Relaxed structures from a DFT study of the reaction Al (adatom) + As (top layer) → Al (top layer) + As (adatom) (incorporation of an adatom) on clean Si(001)-2×1, with its top layer of As

They can include metastable forms and reference structures, such as a clean host or a free molecule. Learned potentials proposed many of the starting structures, and made any amorphous part.

A slab (AlAs16H32Si96, net moment 1 μB), relaxed in r2SCAN+rVV10 with the first 64 atoms held:
145
Lattice="15.3748 0 0 0 15.3748 0 0 0 25" pbc="T T F"
H 1.922 0.789 6
H 5.766 0.789 6
H 9.609 0.789 6
H 13.453 0.789 6
H 1.922 3.055 6
H 5.766 3.055 6
H 9.609 3.055 6
H 13.453 3.055 6
H 1.922 4.633 6
H 5.766 4.633 6
H 9.609 4.633 6
H 13.453 4.633 6
H 1.922 6.899 6
H 5.766 6.899 6
H 9.609 6.899 6
H 13.453 6.899 6
H 1.922 8.476 6
H 5.766 8.476 6
H 9.609 8.476 6
H 13.453 8.476 6
H 1.922 10.742 6
H 5.766 10.742 6
H 9.609 10.742 6
H 13.453 10.742 6
H 1.922 12.32 6
H 5.766 12.32 6
H 9.609 12.32 6
H 13.453 12.32 6
H 1.922 14.586 6
H 5.766 14.586 6
H 9.609 14.586 6
H 13.453 14.586 6
Si 1.922 1.922 6.968
Si 5.766 1.922 6.968
Si 9.609 1.922 6.968
Si 13.453 1.922 6.968
Si 1.922 5.766 6.968
Si 5.766 5.766 6.968
Si 9.609 5.766 6.968
Si 13.453 5.766 6.968
Si 1.922 9.609 6.968
Si 5.766 9.609 6.968
Si 9.609 9.609 6.968
Si 13.453 9.609 6.968
Si 1.922 13.453 6.968
Si 5.766 13.453 6.968
Si 9.609 13.453 6.968
Si 13.453 13.453 6.968
Si 0 1.922 8.327
Si 3.844 1.922 8.327
Si 7.687 1.922 8.327
Si 11.531 1.922 8.327
Si 0 5.766 8.327
Si 3.844 5.766 8.327
Si 7.687 5.766 8.327
Si 11.531 5.766 8.327
Si 0 9.609 8.327
Si 3.844 9.609 8.327
Si 7.687 9.609 8.327
Si 11.531 9.609 8.327
Si 0 13.453 8.327
Si 3.844 13.453 8.327
Si 7.687 13.453 8.327
Si 11.531 13.453 8.327
Si 7.648 0 9.68
Si 11.587 0 9.674
Si 15.34 0 9.68
Si 3.856 3.833 9.663
Si 7.643 3.846 9.686
Si 15.32 3.842 9.68
Si 11.537 3.858 9.71
Si 3.892 7.687 9.69
Si 7.649 7.686 9.693
Si 11.557 7.683 9.705
Si 15.333 7.687 9.683
Si 3.894 11.532 9.68
Si 7.655 11.53 9.684
Si 11.593 11.534 9.672
Si 15.35 11.534 9.676
Si 3.888 15.373 9.68
Si 9.623 0.016 10.913
Si 1.906 3.839 10.933
Si 1.923 7.684 10.935
Si 1.935 11.526 10.934
Si 9.634 11.545 10.918
Si 1.927 15.37 10.933
Si 9.571 3.912 11.005
Si 9.592 7.704 10.986
Si 13.464 0.002 11.143
Si 5.731 3.795 11.095
Si 13.443 3.845 11.145
Si 5.771 11.518 11.144
Si 13.476 11.543 11.131
Si 5.766 15.358 11.144
Si 5.776 7.674 11.162
Si 13.455 7.689 11.151
Si 1.924 1.917 12.229
Si 9.62 1.932 12.22
Si 1.907 5.76 12.231
Si 1.944 9.604 12.234
Si 9.633 9.654 12.25
Si 1.936 13.448 12.229
Si 9.633 13.469 12.21
Si 9.54 5.836 12.387
Si 5.705 5.685 12.492
Si 13.493 9.633 12.54
Si 5.761 1.9 12.554
Si 13.464 1.921 12.557
Si 13.452 5.758 12.564
Si 5.789 9.612 12.574
Si 5.777 13.44 12.561
Si 13.473 13.457 12.555
Si 7.864 1.83 13.721
Si 0.173 1.917 13.745
Si 3.677 1.914 13.744
Si 11.377 1.92 13.732
Si 3.666 5.744 13.733
Si 0.19 9.608 13.741
Si 3.698 9.6 13.749
Si 11.435 9.633 13.734
Si 0.183 13.449 13.743
Si 3.688 13.444 13.745
Si 7.881 13.466 13.722
Si 11.384 13.465 13.728
Si 7.649 5.548 13.842
Si 0.162 5.764 13.75
Si 11.393 5.789 13.793
Si 7.867 9.73 13.763
Al 8.822 7.867 15.062
As 10.906 0 15.163
As 8.36 3.679 15.186
As 0.641 3.838 15.173
As 3.199 3.835 15.17
As 10.917 3.82 15.179
As 0.654 7.686 15.168
As 3.226 7.668 15.166
As 11.27 7.743 15.239
As 0.654 11.528 15.172
As 3.211 11.523 15.172
As 8.37 11.613 15.182
As 10.933 11.556 15.164
As 8.345 15.34 15.162
As 0.65 15.369 15.17
As 3.208 15.368 15.17
As 6.999 6.61 15.865

A slab (AlAs16H32Si96, net moment 1 μB), relaxed in r2SCAN+rVV10 with the first 64 atoms held:
145
Lattice="15.3748 0 0 0 15.3748 0 0 0 25" pbc="T T F"
H 1.922 0.789 6
H 5.766 0.789 6
H 9.609 0.789 6
H 13.453 0.789 6
H 1.922 3.055 6
H 5.766 3.055 6
H 9.609 3.055 6
H 13.453 3.055 6
H 1.922 4.633 6
H 5.766 4.633 6
H 9.609 4.633 6
H 13.453 4.633 6
H 1.922 6.899 6
H 5.766 6.899 6
H 9.609 6.899 6
H 13.453 6.899 6
H 1.922 8.476 6
H 5.766 8.476 6
H 9.609 8.476 6
H 13.453 8.476 6
H 1.922 10.742 6
H 5.766 10.742 6
H 9.609 10.742 6
H 13.453 10.742 6
H 1.922 12.32 6
H 5.766 12.32 6
H 9.609 12.32 6
H 13.453 12.32 6
H 1.922 14.586 6
H 5.766 14.586 6
H 9.609 14.586 6
H 13.453 14.586 6
Si 1.922 1.922 6.968
Si 5.766 1.922 6.968
Si 9.609 1.922 6.968
Si 13.453 1.922 6.968
Si 1.922 5.766 6.968
Si 5.766 5.766 6.968
Si 9.609 5.766 6.968
Si 13.453 5.766 6.968
Si 1.922 9.609 6.968
Si 5.766 9.609 6.968
Si 9.609 9.609 6.968
Si 13.453 9.609 6.968
Si 1.922 13.453 6.968
Si 5.766 13.453 6.968
Si 9.609 13.453 6.968
Si 13.453 13.453 6.968
Si 0 1.922 8.327
Si 3.844 1.922 8.327
Si 7.687 1.922 8.327
Si 11.531 1.922 8.327
Si 0 5.766 8.327
Si 3.844 5.766 8.327
Si 7.687 5.766 8.327
Si 11.531 5.766 8.327
Si 0 9.609 8.327
Si 3.844 9.609 8.327
Si 7.687 9.609 8.327
Si 11.531 9.609 8.327
Si 0 13.453 8.327
Si 3.844 13.453 8.327
Si 7.687 13.453 8.327
Si 11.531 13.453 8.327
Si 3.888 0.002 9.68
Si 7.646 0 9.681
Si 11.587 0 9.675
Si 15.339 0 9.68
Si 3.895 3.843 9.68
Si 7.655 3.844 9.684
Si 11.593 3.84 9.672
Si 15.349 3.841 9.677
Si 3.893 7.688 9.69
Si 7.649 7.689 9.693
Si 11.558 7.692 9.704
Si 15.332 7.688 9.684
Si 3.856 11.542 9.663
Si 7.644 11.529 9.686
Si 11.538 11.517 9.71
Si 15.32 11.532 9.68
Si 1.926 0.005 10.933
Si 1.935 3.849 10.934
Si 9.635 3.829 10.917
Si 1.924 7.692 10.935
Si 1.906 11.536 10.933
Si 9.622 15.358 10.913
Si 9.593 7.67 10.984
Si 9.571 11.462 11.006
Si 5.765 0.018 11.145
Si 13.475 3.831 11.132
Si 5.771 3.857 11.145
Si 13.443 11.53 11.146
Si 5.731 11.581 11.095
Si 13.464 15.372 11.145
Si 5.776 7.702 11.163
Si 13.455 7.686 11.152
Si 1.935 1.927 12.229
Si 9.632 1.905 12.209
Si 9.633 5.72 12.248
Si 1.944 5.771 12.233
Si 1.909 9.615 12.23
Si 9.619 13.442 12.219
Si 1.923 13.458 12.228
Si 9.542 9.538 12.388
Si 13.493 5.742 12.542
Si 5.707 9.691 12.493
Si 5.776 1.936 12.563
Si 13.473 1.917 12.558
Si 5.789 5.764 12.575
Si 13.453 9.616 12.565
Si 5.759 13.475 12.554
Si 13.463 13.454 12.56
Si 0.185 1.926 13.743
Si 3.685 1.93 13.745
Si 7.881 1.91 13.721
Si 11.381 1.908 13.728
Si 11.433 5.74 13.733
Si 0.192 5.767 13.741
Si 3.696 5.775 13.749
Si 0.165 9.611 13.75
Si 3.667 9.631 13.733
Si 0.175 13.457 13.745
Si 3.674 13.461 13.743
Si 7.862 13.545 13.718
Si 11.374 13.454 13.733
Si 7.868 5.649 13.762
Si 11.393 9.585 13.793
Si 7.651 9.827 13.843
Al 8.825 7.51 15.061
As 0.649 0.006 15.171
As 3.207 0.007 15.171
As 8.339 0.034 15.161
As 0.655 3.848 15.171
As 8.368 3.764 15.18
As 10.933 3.817 15.164
As 3.213 3.851 15.172
As 11.271 7.63 15.241
As 0.654 7.688 15.169
As 3.226 7.707 15.167
As 0.642 11.537 15.173
As 3.202 11.54 15.171
As 10.918 11.553 15.179
As 8.362 11.697 15.184
As 10.901 15.372 15.165
As 7.001 8.764 15.867

A slab (AlAs16H32Si96, net moment 1 μB), relaxed in r2SCAN+rVV10 with the first 64 atoms held:
145
Lattice="15.3748 0 0 0 15.3748 0 0 0 25" pbc="T T F"
H 1.922 0.789 6
H 5.766 0.789 6
H 9.609 0.789 6
H 13.453 0.789 6
H 1.922 3.055 6
H 5.766 3.055 6
H 9.609 3.055 6
H 13.453 3.055 6
H 1.922 4.633 6
H 5.766 4.633 6
H 9.609 4.633 6
H 13.453 4.633 6
H 1.922 6.899 6
H 5.766 6.899 6
H 9.609 6.899 6
H 13.453 6.899 6
H 1.922 8.476 6
H 5.766 8.476 6
H 9.609 8.476 6
H 13.453 8.476 6
H 1.922 10.742 6
H 5.766 10.742 6
H 9.609 10.742 6
H 13.453 10.742 6
H 1.922 12.32 6
H 5.766 12.32 6
H 9.609 12.32 6
H 13.453 12.32 6
H 1.922 14.586 6
H 5.766 14.586 6
H 9.609 14.586 6
H 13.453 14.586 6
Si 1.922 1.922 6.968
Si 5.766 1.922 6.968
Si 9.609 1.922 6.968
Si 13.453 1.922 6.968
Si 1.922 5.766 6.968
Si 5.766 5.766 6.968
Si 9.609 5.766 6.968
Si 13.453 5.766 6.968
Si 1.922 9.609 6.968
Si 5.766 9.609 6.968
Si 9.609 9.609 6.968
Si 13.453 9.609 6.968
Si 1.922 13.453 6.968
Si 5.766 13.453 6.968
Si 9.609 13.453 6.968
Si 13.453 13.453 6.968
Si 0 1.922 8.327
Si 3.844 1.922 8.327
Si 7.687 1.922 8.327
Si 11.531 1.922 8.327
Si 0 5.766 8.327
Si 3.844 5.766 8.327
Si 7.687 5.766 8.327
Si 11.531 5.766 8.327
Si 0 9.609 8.327
Si 3.844 9.609 8.327
Si 7.687 9.609 8.327
Si 11.531 9.609 8.327
Si 0 13.453 8.327
Si 3.844 13.453 8.327
Si 7.687 13.453 8.327
Si 11.531 13.453 8.327
Si 3.853 0.005 9.67
Si 7.676 0.004 9.672
Si 3.882 3.84 9.677
Si 7.644 3.843 9.683
Si 11.576 3.844 9.684
Si 15.332 3.842 9.683
Si 3.868 7.684 9.685
Si 7.679 7.683 9.684
Si 11.537 7.691 9.711
Si 15.361 7.691 9.693
Si 3.878 11.534 9.671
Si 7.647 11.531 9.677
Si 11.57 11.532 9.685
Si 15.339 11.532 9.685
Si 11.55 15.369 9.691
Si 15.358 15.37 9.691
Si 1.921 3.846 10.933
Si 9.611 3.847 10.935
Si 1.928 11.534 10.946
Si 9.605 11.528 10.943
Si 5.762 0.074 11.043
Si 1.935 7.744 11.004
Si 9.586 7.736 11.045
Si 1.93 15.326 11.001
Si 9.602 15.315 10.999
Si 13.454 0.027 11.105
Si 5.756 3.835 11.136
Si 5.781 7.622 11.08
Si 13.456 7.653 11.109
Si 5.755 11.538 11.108
Si 13.457 11.532 11.135
Si 13.458 3.838 11.153
Si 1.928 1.919 12.233
Si 9.616 1.91 12.225
Si 1.926 5.774 12.233
Si 9.585 5.748 12.28
Si 1.955 9.69 12.347
Si 1.946 13.382 12.341
Si 9.575 13.371 12.347
Si 5.775 9.54 12.411
Si 9.566 9.712 12.381
Si 5.755 13.561 12.39
Si 5.768 1.921 12.549
Si 5.765 5.732 12.55
Si 13.466 9.561 12.483
Si 13.452 13.502 12.49
Si 13.46 1.915 12.565
Si 13.463 5.756 12.565
Si 0.178 1.919 13.749
Si 3.684 1.922 13.741
Si 7.861 1.88 13.731
Si 11.366 1.905 13.743
Si 3.683 5.768 13.737
Si 3.846 9.626 13.74
Si 3.832 13.468 13.735
Si 7.675 13.481 13.734
Si 11.44 13.454 13.749
Si 7.797 5.628 13.804
Si 0.179 5.771 13.751
Si 11.385 5.761 13.763
Si 0.094 9.602 13.751
Si 11.473 9.594 13.758
Si 7.643 9.758 13.81
Si 0.088 13.465 13.75
Al 8.669 7.722 14.698
As 4.425 11.562 15.145
As 8.346 3.738 15.203
As 0.656 3.844 15.177
As 3.208 3.847 15.168
As 10.903 3.819 15.18
As 0.674 7.7 15.17
As 3.242 7.709 15.156
As 11.104 7.69 15.22
As 0.218 11.534 15.203
As 11.341 11.524 15.21
As 7.033 11.646 15.192
As 0.663 15.368 15.171
As 3.23 15.367 15.162
As 8.304 15.352 15.154
As 10.873 15.357 15.169
As 13.468 11.579 16.438

A slab (AlAs16H32Si96, net moment 1 μB), relaxed in r2SCAN+rVV10 with the first 64 atoms held:
145
Lattice="15.3748 0 0 0 15.3748 0 0 0 25" pbc="T T F"
H 1.922 0.789 6
H 5.766 0.789 6
H 9.609 0.789 6
H 13.453 0.789 6
H 1.922 3.055 6
H 5.766 3.055 6
H 9.609 3.055 6
H 13.453 3.055 6
H 1.922 4.633 6
H 5.766 4.633 6
H 9.609 4.633 6
H 13.453 4.633 6
H 1.922 6.899 6
H 5.766 6.899 6
H 9.609 6.899 6
H 13.453 6.899 6
H 1.922 8.476 6
H 5.766 8.476 6
H 9.609 8.476 6
H 13.453 8.476 6
H 1.922 10.742 6
H 5.766 10.742 6
H 9.609 10.742 6
H 13.453 10.742 6
H 1.922 12.32 6
H 5.766 12.32 6
H 9.609 12.32 6
H 13.453 12.32 6
H 1.922 14.586 6
H 5.766 14.586 6
H 9.609 14.586 6
H 13.453 14.586 6
Si 1.922 1.922 6.968
Si 5.766 1.922 6.968
Si 9.609 1.922 6.968
Si 13.453 1.922 6.968
Si 1.922 5.766 6.968
Si 5.766 5.766 6.968
Si 9.609 5.766 6.968
Si 13.453 5.766 6.968
Si 1.922 9.609 6.968
Si 5.766 9.609 6.968
Si 9.609 9.609 6.968
Si 13.453 9.609 6.968
Si 1.922 13.453 6.968
Si 5.766 13.453 6.968
Si 9.609 13.453 6.968
Si 13.453 13.453 6.968
Si 0 1.922 8.327
Si 3.844 1.922 8.327
Si 7.687 1.922 8.327
Si 11.531 1.922 8.327
Si 0 5.766 8.327
Si 3.844 5.766 8.327
Si 7.687 5.766 8.327
Si 11.531 5.766 8.327
Si 0 9.609 8.327
Si 3.844 9.609 8.327
Si 7.687 9.609 8.327
Si 11.531 9.609 8.327
Si 0 13.453 8.327
Si 3.844 13.453 8.327
Si 7.687 13.453 8.327
Si 11.531 13.453 8.327
Si 3.888 0 9.682
Si 7.646 0 9.682
Si 11.581 0 9.679
Si 15.334 0 9.683
Si 3.88 3.839 9.675
Si 7.652 3.846 9.689
Si 11.57 3.846 9.685
Si 15.337 3.84 9.675
Si 3.892 7.687 9.691
Si 7.646 7.687 9.693
Si 11.557 7.687 9.701
Si 15.329 7.687 9.683
Si 3.88 11.536 9.675
Si 7.652 11.528 9.689
Si 11.57 11.528 9.685
Si 15.338 11.535 9.675
Si 1.924 0 10.932
Si 9.617 0 10.924
Si 1.921 3.842 10.931
Si 1.92 7.687 10.931
Si 1.921 11.533 10.931
Si 9.615 3.868 10.956
Si 9.594 7.687 10.978
Si 9.615 11.506 10.956
Si 5.765 0 11.149
Si 13.457 0 11.149
Si 5.753 3.829 11.131
Si 13.462 3.83 11.13
Si 5.754 11.545 11.131
Si 13.462 11.545 11.13
Si 5.773 7.687 11.168
Si 13.45 7.687 11.151
Si 1.925 1.921 12.228
Si 9.619 1.922 12.221
Si 1.914 5.764 12.225
Si 1.915 9.611 12.225
Si 1.925 13.454 12.228
Si 9.619 13.452 12.222
Si 9.58 5.776 12.308
Si 9.58 9.598 12.308
Si 5.748 5.729 12.549
Si 13.465 5.739 12.54
Si 5.748 9.646 12.549
Si 13.466 9.636 12.539
Si 5.768 1.918 12.564
Si 13.46 1.921 12.563
Si 5.768 13.456 12.564
Si 13.46 13.454 12.563
Si 0.174 1.921 13.742
Si 3.676 1.921 13.743
Si 7.869 1.892 13.735
Si 11.369 1.919 13.74
Si 0.165 5.761 13.739
Si 3.666 5.758 13.733
Si 0.165 9.614 13.739
Si 3.666 9.616 13.733
Si 0.175 13.454 13.742
Si 3.676 13.454 13.744
Si 7.869 13.482 13.735
Si 11.369 13.456 13.74
Si 7.777 5.641 13.806
Si 11.406 5.74 13.756
Si 11.407 9.636 13.756
Si 7.777 9.733 13.805
Al 8.331 7.687 15.014
As 0.644 0 15.17
As 3.202 0 15.171
As 8.336 0 15.162
As 10.896 0 15.171
As 0.64 3.842 15.17
As 3.197 3.844 15.168
As 8.338 3.75 15.2
As 10.901 3.825 15.189
As 0.635 7.688 15.164
As 3.2 7.687 15.154
As 11.698 7.688 15.192
As 0.64 11.532 15.17
As 3.197 11.531 15.168
As 8.339 11.624 15.2
As 10.902 11.55 15.189
As 9.873 7.705 16.846
